Relaxed structures from a DFT study of interstitial Mg at the threading edge (a-type) dislocation in GaN (P63mc)

They can include metastable forms and reference structures, such as a clean host or a free molecule. Learned potentials proposed many of the starting structures, and made any amorphous part.

The defect in the dipole's cell (Ga340MgN340, charge -2), relaxed in r2SCAN:
681
Lattice="27.1075 0 -0.0001 1.6682 27.6389 -0.0003 0 0 10.3674" pbc="T T T"
Ga 19.435 0.143 0.001
Ga 16.055 0.311 0.005
Ga 12.65 0.539 0.004
Ga 5.91 0.706 0
Ga 9.267 0.707 0.002
Ga 17.817 2.93 0.001
Ga 14.464 3.092 0.002
Ga 4.134 3.294 -0.001
Ga 11.054 3.311 0.001
Ga 7.598 3.471 0.002
Ga 19.519 5.63 -0.001
Ga 18.041 8.441 0.002
Ga 21.16 8.382 0
Ga 14.959 8.576 0.002
Ga 11.949 8.781 0
Ga 19.645 11.2 0.001
Ga 16.615 11.332 0.002
Ga 13.623 11.527 0
Ga 18.182 14.093 -0.001
Ga 15.196 14.287 0
Ga 12.217 14.503 0.001
Ga 16.767 17.047 -0.001
Ga 13.769 17.239 0.002
Ga 10.724 17.367 0.002
Ga 15.392 19.975 0.002
Ga 12.314 20.106 0.003
Ga 9.201 20.166 0
Ga 20.631 22.135 0.001
Ga 14.037 22.804 0
Ga 10.829 22.898 0
Ga 19.312 25.128 -0.001
Ga 15.888 25.416 0.003
Ga 9.243 25.643 -0.001
Ga 12.546 25.58 0.001
N 24.142 19.486 1.847
N 25.024 22.574 1.843
N 21.159 8.383 1.95
N 24.29 8.408 1.948
N 27.403 8.524 1.945
N 3.338 8.738 1.938
N 11.936 8.803 1.939
N 6.166 9.145 1.893
N 9.121 9.19 1.889
N 19.647 11.206 1.943
N 22.705 11.17 1.939
N 16.619 11.346 1.946
N 25.758 11.255 1.936
N 1.659 11.453 1.935
N 13.628 11.547 1.942
N 4.593 11.767 1.923
N 10.695 11.823 1.925
N 7.639 11.918 1.919
N 21.187 13.956 1.931
N 24.211 13.977 1.923
N 18.186 14.1 1.939
N 27.211 14.168 1.925
N 15.205 14.306 1.943
N 3.07 14.445 1.928
N 12.23 14.523 1.938
N 6.105 14.618 1.93
N 9.185 14.64 1.933
N 22.7 16.684 1.896
N 19.734 16.824 1.918
N 25.675 16.847 1.906
N 1.545 17.144 1.922
N 16.768 17.064 1.942
N 4.572 17.337 1.93
N 13.774 17.257 1.943
N 7.649 17.407 1.937
N 10.729 17.379 1.942
N 18.391 19.805 1.927
N 27.052 19.803 1.884
N 15.379 19.99 1.944
N 2.989 20.054 1.925
N 6.086 20.149 1.937
N 12.31 20.114 1.947
N 9.203 20.17 1.945
N 17.212 22.657 1.939
N 4.434 22.842 1.939
N 28.4 22.761 1.885
N 7.628 22.907 1.948
N 2.617 25.461 1.949
N 19.431 0.137 1.972
N 22.788 0.139 1.965
N 16.041 0.304 1.97
N 26.217 0.332 1.958
N 2.526 0.531 1.959
N 12.643 0.517 1.968
N 5.913 0.691 1.968
N 9.264 0.692 1.971
N 17.814 2.918 1.966
N 21.121 2.863 1.963
N 24.439 2.91 1.961
N 0.717 3.065 1.961
N 14.457 3.073 1.967
N 4.139 3.266 1.967
N 11.051 3.284 1.971
N 7.597 3.465 1.982
N 19.516 5.624 1.96
N 22.762 5.613 1.958
N 16.257 5.715 1.963
N 26.034 5.683 1.959
N 2.259 5.842 1.963
N 12.946 5.884 1.966
N 5.682 6.113 1.975
N 9.531 6.162 1.975
N 18.038 8.448 1.952
N 14.95 8.59 1.95
N 21.315 19.574 1.998
N 20.484 22.395 2.039
N 14.023 22.805 1.954
N 10.827 22.895 1.953
N 22.757 24.972 1.978
N 19.266 25.169 1.969
N 26.305 25.234 1.953
N 15.868 25.402 1.965
N 5.946 25.584 1.954
N 9.244 25.631 1.96
N 12.538 25.568 1.963
Mg 26.827 21.721 2.534
Ga 19.459 1.987 2.594
Ga 22.783 1.99 2.589
Ga 16.104 2.139 2.596
Ga 26.162 2.157 2.59
Ga 2.466 2.355 2.595
Ga 12.713 2.35 2.599
Ga 5.895 2.54 2.599
Ga 9.296 2.545 2.6
Ga 21.135 4.705 2.593
Ga 17.867 4.76 2.594
Ga 24.41 4.75 2.591
Ga 0.627 4.893 2.593
Ga 14.562 4.907 2.595
Ga 4.023 5.091 2.599
Ga 11.176 5.117 2.6
Ga 7.588 5.322 2.637
Ga 19.579 7.466 2.595
Ga 22.732 7.454 2.593
Ga 25.885 7.521 2.593
Ga 16.445 7.555 2.597
Ga 1.901 7.662 2.595
Ga 13.351 7.704 2.597
Ga 4.934 7.871 2.597
Ga 10.348 7.914 2.595
Ga 21.168 10.222 2.593
Ga 24.255 10.245 2.591
Ga 18.094 10.289 2.596
Ga 15.058 10.435 2.596
Ga 27.321 10.363 2.59
Ga 3.229 10.575 2.589
Ga 12.065 10.642 2.592
Ga 6.15 10.938 2.59
Ga 9.147 10.973 2.59
Ga 19.652 13.038 2.592
Ga 22.706 12.999 2.587
Ga 25.759 13.087 2.583
Ga 16.64 13.19 2.593
Ga 1.662 13.292 2.583
Ga 13.653 13.392 2.592
Ga 4.627 13.58 2.588
Ga 10.68 13.632 2.593
Ga 7.649 13.715 2.591
Ga 21.184 15.773 2.585
Ga 24.228 15.793 2.574
Ga 18.192 15.936 2.589
Ga 27.238 16.002 2.572
Ga 15.218 16.152 2.593
Ga 3.099 16.276 2.582
Ga 6.122 16.438 2.588
Ga 12.223 16.35 2.594
Ga 9.182 16.458 2.592
Ga 22.71 18.457 2.566
Ga 19.766 18.634 2.576
Ga 25.708 18.663 2.551
Ga 16.835 18.91 2.591
Ga 1.502 18.997 2.56
Ga 13.815 19.092 2.594
Ga 4.551 19.17 2.58
Ga 7.645 19.235 2.588
Ga 10.744 19.208 2.593
Ga 24.102 21.189 2.584
Ga 18.697 21.623 2.575
Ga 15.576 21.817 2.59
Ga 2.842 21.894 2.562
Ga 12.404 21.945 2.591
Ga 6.036 21.981 2.582
Ga 9.221 22.002 2.588
Ga 20.915 24.191 2.606
Ga 24.612 24.288 2.572
Ga 17.501 24.456 2.596
Ga 28.082 24.508 2.563
Ga 14.164 24.631 2.592
Ga 4.304 24.667 2.575
Ga 7.602 24.74 2.585
Ga 10.876 24.729 2.59
Ga 22.77 26.85 2.588
Ga 19.365 26.999 2.593
Ga 26.217 27.051 2.583
Ga 15.963 27.227 2.597
Ga 2.529 27.267 2.587
Ga 5.914 27.418 2.588
Ga 12.588 27.405 2.594
Ga 9.255 27.473 2.592
Ga 7.655 8.434 2.719
Ga 21.361 21.103 3.185
N 23.698 21.287 4.376
N 24.411 4.77 4.55
N 16.453 7.548 4.542
N 19.581 7.464 4.543
N 22.731 7.454 4.541
N 25.88 7.52 4.538
N 1.886 7.655 4.533
N 13.372 7.691 4.536
N 4.905 7.849 4.525
N 10.386 7.886 4.523
N 7.661 8.145 4.513
N 21.167 10.208 4.536
N 24.26 10.233 4.533
N 18.088 10.27 4.538
N 27.33 10.346 4.531
N 15.051 10.411 4.537
N 3.241 10.556 4.528
N 12.057 10.619 4.531
N 6.167 10.894 4.508
N 9.135 10.932 4.506
N 19.641 13.013 4.53
N 22.71 12.981 4.525
N 25.773 13.068 4.522
N 16.62 13.158 4.534
N 1.68 13.271 4.523
N 13.634 13.364 4.535
N 4.644 13.556 4.52
N 10.665 13.606 4.524
N 7.651 13.692 4.518
N 21.173 15.745 4.517
N 24.234 15.779 4.507
N 18.166 15.896 4.526
N 27.246 15.987 4.51
N 15.195 16.12 4.535
N 3.11 16.258 4.52
N 12.205 16.327 4.533
N 6.129 16.419 4.525
N 9.176 16.44 4.529
N 22.678 18.449 4.479
N 19.715 18.59 4.501
N 25.655 18.679 4.487
N 16.804 18.875 4.531
N 1.5 18.983 4.511
N 13.798 19.072 4.538
N 4.555 19.155 4.524
N 7.644 19.225 4.533
N 10.736 19.195 4.538
N 18.692 21.594 4.533
N 15.568 21.812 4.547
N 2.826 21.882 4.527
N 12.397 21.944 4.547
N 6.027 21.982 4.538
N 9.217 22.003 4.543
N 24.616 24.32 4.543
N 28.06 24.541 4.535
N 4.304 24.686 4.54
N 7.602 24.755 4.548
N 26.216 27.096 4.548
N 19.457 2.014 4.56
N 22.787 2.021 4.556
N 16.102 2.168 4.559
N 26.166 2.193 4.552
N 2.466 2.388 4.557
N 12.711 2.383 4.562
N 5.897 2.565 4.568
N 9.294 2.568 4.57
N 21.136 4.721 4.552
N 17.869 4.776 4.554
N 0.624 4.918 4.551
N 14.567 4.927 4.555
N 4.02 5.12 4.561
N 11.181 5.142 4.563
N 7.593 5.332 4.595
N 26.727 21.702 4.589
N 20.956 24.199 4.573
N 17.506 24.476 4.563
N 14.163 24.649 4.556
N 10.874 24.743 4.552
N 22.775 26.883 4.565
N 19.367 27.029 4.563
N 2.527 27.296 4.55
N 15.961 27.26 4.561
N 5.916 27.445 4.554
N 12.585 27.431 4.56
N 9.255 27.494 4.558
Ga 24.069 19.559 5.119
Ga 25.004 22.478 5.125
Ga 19.433 0.15 5.185
Ga 22.789 0.158 5.179
Ga 16.049 0.322 5.191
Ga 26.211 0.353 5.179
Ga 2.516 0.549 5.182
Ga 12.649 0.54 5.189
Ga 5.909 0.706 5.184
Ga 9.266 0.707 5.186
Ga 17.816 2.932 5.185
Ga 21.123 2.875 5.182
Ga 24.44 2.929 5.18
Ga 0.712 3.091 5.181
Ga 14.462 3.095 5.186
Ga 4.134 3.293 5.183
Ga 11.053 3.312 5.185
Ga 7.597 3.471 5.186
Ga 19.519 5.63 5.183
Ga 22.761 5.62 5.181
Ga 16.264 5.721 5.182
Ga 26.03 5.694 5.179
Ga 2.25 5.855 5.176
Ga 12.955 5.891 5.176
Ga 5.681 6.136 5.173
Ga 9.528 6.191 5.171
Ga 18.041 8.44 5.186
Ga 21.16 8.381 5.184
Ga 24.289 8.405 5.182
Ga 27.398 8.517 5.182
Ga 14.958 8.575 5.186
Ga 3.33 8.722 5.183
Ga 11.948 8.781 5.184
Ga 6.2 9.092 5.164
Ga 9.096 9.136 5.161
Ga 19.644 11.196 5.186
Ga 22.707 11.166 5.183
Ga 25.763 11.249 5.18
Ga 16.613 11.329 5.186
Ga 1.667 11.442 5.178
Ga 13.622 11.526 5.184
Ga 4.612 11.745 5.176
Ga 10.679 11.797 5.179
Ga 7.641 11.896 5.176
Ga 21.183 13.948 5.182
Ga 24.218 13.98 5.177
Ga 18.175 14.081 5.186
Ga 27.219 14.168 5.172
Ga 15.194 14.285 5.185
Ga 3.081 14.437 5.175
Ga 12.216 14.503 5.185
Ga 6.111 14.606 5.178
Ga 9.179 14.626 5.182
Ga 22.693 16.693 5.187
Ga 19.718 16.807 5.197
Ga 25.673 16.877 5.157
Ga 16.761 17.042 5.184
Ga 1.535 17.156 5.162
Ga 13.766 17.238 5.187
Ga 4.569 17.329 5.175
Ga 7.645 17.4 5.181
Ga 10.723 17.367 5.186
Ga 21.248 19.493 5.23
Ga 18.386 19.775 5.194
Ga 27.006 19.881 5.15
Ga 2.96 20.046 5.161
Ga 15.382 19.974 5.19
Ga 6.072 20.146 5.177
Ga 12.31 20.105 5.188
Ga 9.198 20.166 5.184
Ga 20.449 22.338 5.244
Ga 17.236 22.641 5.208
Ga 28.247 22.694 5.162
Ga 4.386 22.843 5.168
Ga 14.034 22.805 5.189
Ga 7.613 22.912 5.18
Ga 10.827 22.898 5.185
Ga 22.766 24.982 5.191
Ga 19.292 25.173 5.216
Ga 26.29 25.248 5.163
Ga 15.884 25.417 5.191
Ga 2.585 25.452 5.169
Ga 5.934 25.595 5.177
Ga 9.242 25.643 5.183
Ga 12.544 25.58 5.186
N 24.108 19.542 7.032
N 22.787 0.136 7.15
N 26.214 0.323 7.142
N 2.52 0.52 7.144
N 21.123 2.863 7.147
N 24.44 2.908 7.146
N 0.715 3.062 7.145
N 19.517 5.625 7.144
N 22.762 5.613 7.142
N 16.258 5.715 7.147
N 26.034 5.682 7.143
N 2.258 5.841 7.147
N 18.038 8.448 7.136
N 21.159 8.385 7.134
N 24.29 8.409 7.132
N 27.403 8.525 7.129
N 14.95 8.59 7.134
N 3.336 8.739 7.122
N 11.936 8.803 7.123
N 6.165 9.146 7.077
N 9.12 9.19 7.072
N 19.647 11.207 7.127
N 22.706 11.174 7.123
N 16.618 11.345 7.13
N 25.757 11.258 7.121
N 1.657 11.457 7.119
N 13.627 11.546 7.126
N 4.591 11.77 7.107
N 10.694 11.823 7.109
N 7.638 11.918 7.103
N 21.187 13.959 7.114
N 24.213 13.987 7.11
N 18.183 14.098 7.124
N 27.207 14.18 7.109
N 15.203 14.305 7.127
N 3.065 14.453 7.112
N 12.228 14.523 7.122
N 6.103 14.62 7.114
N 9.183 14.64 7.117
N 22.704 16.697 7.103
N 19.722 16.829 7.123
N 25.672 16.879 7.088
N 16.762 17.063 7.124
N 1.53 17.164 7.103
N 4.566 17.339 7.114
N 13.77 17.256 7.127
N 7.645 17.408 7.121
N 10.726 17.379 7.126
N 21.285 19.552 7.068
N 18.383 19.806 7.122
N 27.031 19.868 7.099
N 15.375 19.987 7.129
N 2.975 20.052 7.103
N 6.078 20.15 7.121
N 12.307 20.113 7.131
N 9.199 20.17 7.128
N 20.421 22.443 7.091
N 25.006 22.491 7.082
N 17.238 22.632 7.148
N 28.286 22.703 7.121
N 4.401 22.838 7.12
N 14.029 22.8 7.14
N 7.617 22.906 7.132
N 10.825 22.893 7.138
N 26.298 25.22 7.127
N 2.599 25.431 7.129
N 15.87 25.398 7.149
N 5.94 25.579 7.138
N 9.241 25.629 7.144
N 12.538 25.566 7.147
N 19.435 0.136 7.155
N 16.038 0.311 7.155
N 12.643 0.516 7.152
N 5.911 0.689 7.151
N 9.263 0.691 7.155
N 17.816 2.918 7.151
N 14.456 3.076 7.151
N 4.136 3.262 7.151
N 11.05 3.283 7.155
N 7.596 3.464 7.166
N 12.945 5.884 7.15
N 5.681 6.112 7.159
N 9.531 6.162 7.159
N 22.775 24.956 7.164
N 19.263 25.191 7.174
Ga 22.65 18.519 7.749
Ga 25.655 18.698 7.735
Ga 26.754 21.69 7.738
Ga 19.461 1.986 7.777
Ga 22.783 1.987 7.774
Ga 16.103 2.142 7.781
Ga 26.162 2.152 7.774
Ga 2.463 2.349 7.778
Ga 12.713 2.35 7.782
Ga 5.894 2.538 7.783
Ga 9.295 2.544 7.784
Ga 21.136 4.705 7.777
Ga 24.41 4.749 7.775
Ga 17.868 4.76 7.778
Ga 0.627 4.891 7.776
Ga 14.561 4.909 7.779
Ga 4.022 5.089 7.783
Ga 11.176 5.116 7.783
Ga 7.587 5.321 7.821
Ga 19.58 7.467 7.779
Ga 22.732 7.454 7.777
Ga 25.885 7.521 7.776
Ga 16.445 7.555 7.78
Ga 1.901 7.662 7.778
Ga 13.351 7.705 7.781
Ga 4.933 7.872 7.78
Ga 10.347 7.914 7.779
Ga 21.168 10.224 7.777
Ga 24.255 10.247 7.775
Ga 18.094 10.289 7.78
Ga 15.058 10.434 7.78
Ga 27.321 10.364 7.774
Ga 3.227 10.577 7.772
Ga 12.064 10.642 7.776
Ga 6.148 10.94 7.773
Ga 9.146 10.973 7.773
Ga 19.652 13.042 7.776
Ga 22.707 13.006 7.771
Ga 25.758 13.092 7.768
Ga 16.638 13.189 7.778
Ga 1.657 13.298 7.766
Ga 13.652 13.391 7.776
Ga 4.622 13.585 7.772
Ga 10.679 13.632 7.777
Ga 7.647 13.716 7.774
Ga 21.181 15.783 7.768
Ga 24.228 15.809 7.763
Ga 18.189 15.94 7.779
Ga 27.227 16.017 7.756
Ga 15.216 16.152 7.776
Ga 3.088 16.285 7.764
Ga 6.118 16.439 7.772
Ga 12.22 16.35 7.778
Ga 9.179 16.459 7.776
Ga 19.805 18.693 7.778
Ga 16.84 18.912 7.777
Ga 1.496 19.004 7.753
Ga 13.815 19.092 7.779
Ga 4.543 19.171 7.764
Ga 7.641 19.237 7.772
Ga 10.741 19.208 7.777
Ga 23.827 21.213 7.84
Ga 18.843 21.611 7.771
Ga 15.599 21.813 7.775
Ga 2.824 21.877 7.752
Ga 12.406 21.945 7.774
Ga 6.021 21.981 7.764
Ga 9.217 22.002 7.772
Ga 20.927 24.103 7.795
Ga 24.619 24.279 7.755
Ga 17.514 24.441 7.773
Ga 28.058 24.511 7.757
Ga 14.168 24.627 7.775
Ga 4.298 24.662 7.763
Ga 7.599 24.739 7.77
Ga 10.875 24.727 7.774
Ga 22.768 26.837 7.773
Ga 19.366 27.004 7.786
Ga 26.211 27.044 7.766
Ga 15.966 27.223 7.78
Ga 2.522 27.251 7.769
Ga 5.911 27.414 7.772
Ga 12.589 27.404 7.778
Ga 9.254 27.471 7.776
Ga 7.654 8.435 7.902
N 19.458 2.01 9.744
N 22.786 2.018 9.739
N 16.105 2.162 9.745
N 26.166 2.194 9.735
N 2.467 2.389 9.739
N 12.711 2.382 9.746
N 21.136 4.72 9.736
N 17.869 4.774 9.737
N 24.41 4.769 9.733
N 0.624 4.919 9.734
N 14.568 4.925 9.739
N 4.02 5.12 9.744
N 11.181 5.141 9.747
N 16.453 7.548 9.726
N 19.582 7.464 9.727
N 22.731 7.454 9.725
N 25.879 7.521 9.722
N 1.886 7.656 9.717
N 13.373 7.69 9.72
N 4.905 7.849 9.708
N 10.386 7.886 9.707
N 7.661 8.145 9.697
N 21.167 10.21 9.72
N 24.259 10.234 9.717
N 18.089 10.272 9.722
N 27.328 10.348 9.714
N 15.053 10.413 9.722
N 3.241 10.556 9.711
N 12.058 10.619 9.715
N 6.167 10.894 9.691
N 9.136 10.932 9.689
N 19.644 13.018 9.714
N 22.709 12.985 9.709
N 25.769 13.074 9.706
N 16.626 13.164 9.719
N 1.681 13.27 9.706
N 13.636 13.364 9.719
N 4.645 13.555 9.703
N 10.666 13.606 9.708
N 7.652 13.692 9.702
N 21.177 15.753 9.698
N 24.226 15.797 9.694
N 18.178 15.911 9.715
N 27.249 15.985 9.693
N 15.2 16.122 9.72
N 3.112 16.256 9.701
N 12.208 16.327 9.717
N 6.131 16.418 9.708
N 9.178 16.44 9.713
N 22.637 18.522 9.681
N 19.786 18.646 9.716
N 25.665 18.668 9.656
N 16.817 18.877 9.718
N 1.517 18.976 9.689
N 13.803 19.072 9.723
N 4.559 19.153 9.707
N 7.647 19.225 9.716
N 10.738 19.195 9.721
N 23.745 21.296 9.659
N 18.728 21.613 9.73
N 26.774 21.699 9.697
N 15.57 21.81 9.732
N 2.849 21.874 9.698
N 12.399 21.944 9.73
N 6.033 21.982 9.718
N 9.219 22.003 9.726
N 24.631 24.338 9.713
N 17.506 24.481 9.742
N 14.165 24.649 9.74
N 28.061 24.553 9.714
N 4.304 24.686 9.725
N 10.875 24.743 9.736
N 7.603 24.756 9.731
N 22.772 26.871 9.749
N 26.218 27.099 9.731
N 2.529 27.297 9.73
N 15.962 27.259 9.744
N 5.917 27.445 9.737
N 12.586 27.431 9.744
N 9.255 27.494 9.741
N 5.897 2.565 9.751
N 9.294 2.568 9.754
N 7.594 5.332 9.779
N 20.973 24.105 9.781
N 19.376 27.011 9.755
Ga 6.2 9.092 10.348
Ga 9.096 9.136 10.345
Ga 22.68 16.743 10.339
Ga 19.74 16.851 10.349
Ga 25.677 16.874 10.342
Ga 24.092 19.559 10.296
Ga 18.411 19.793 10.347
Ga 21.287 19.788 10.342
Ga 27.02 19.852 10.343
Ga 25.021 22.499 10.295
Ga 17.255 22.641 10.346
Ga 28.294 22.71 10.344
Ga 22.787 0.153 10.36
Ga 26.212 0.355 10.362
Ga 2.517 0.55 10.365
Ga 21.122 2.873 10.366
Ga 24.44 2.927 10.363
Ga 0.713 3.091 10.365
Ga 22.761 5.62 10.365
Ga 16.265 5.721 10.365
Ga 26.029 5.694 10.362
Ga 2.25 5.855 10.359
Ga 12.956 5.89 10.36
Ga 5.681 6.136 10.356
Ga 9.528 6.191 10.355
Ga 24.288 8.406 10.366
Ga 27.397 8.518 10.365
Ga 3.33 8.722 10.366
Ga 22.707 11.17 10.365
Ga 25.762 11.253 10.363
Ga 1.667 11.442 10.361
Ga 4.612 11.745 10.359
Ga 10.68 11.796 10.363
Ga 7.641 11.896 10.36
Ga 21.185 13.96 10.364
Ga 24.213 13.993 10.357
Ga 27.22 14.167 10.355
Ga 3.082 14.435 10.358
Ga 6.111 14.606 10.362
Ga 9.18 14.626 10.365
Ga 1.539 17.151 10.352
Ga 4.571 17.328 10.358
Ga 7.646 17.4 10.365
Ga 2.968 20.045 10.353
Ga 6.075 20.146 10.361
Ga 4.396 22.842 10.357
Ga 7.617 22.911 10.363
Ga 22.764 24.959 10.365
Ga 26.293 25.254 10.358
Ga 2.588 25.457 10.361
Ga 5.936 25.596 10.362
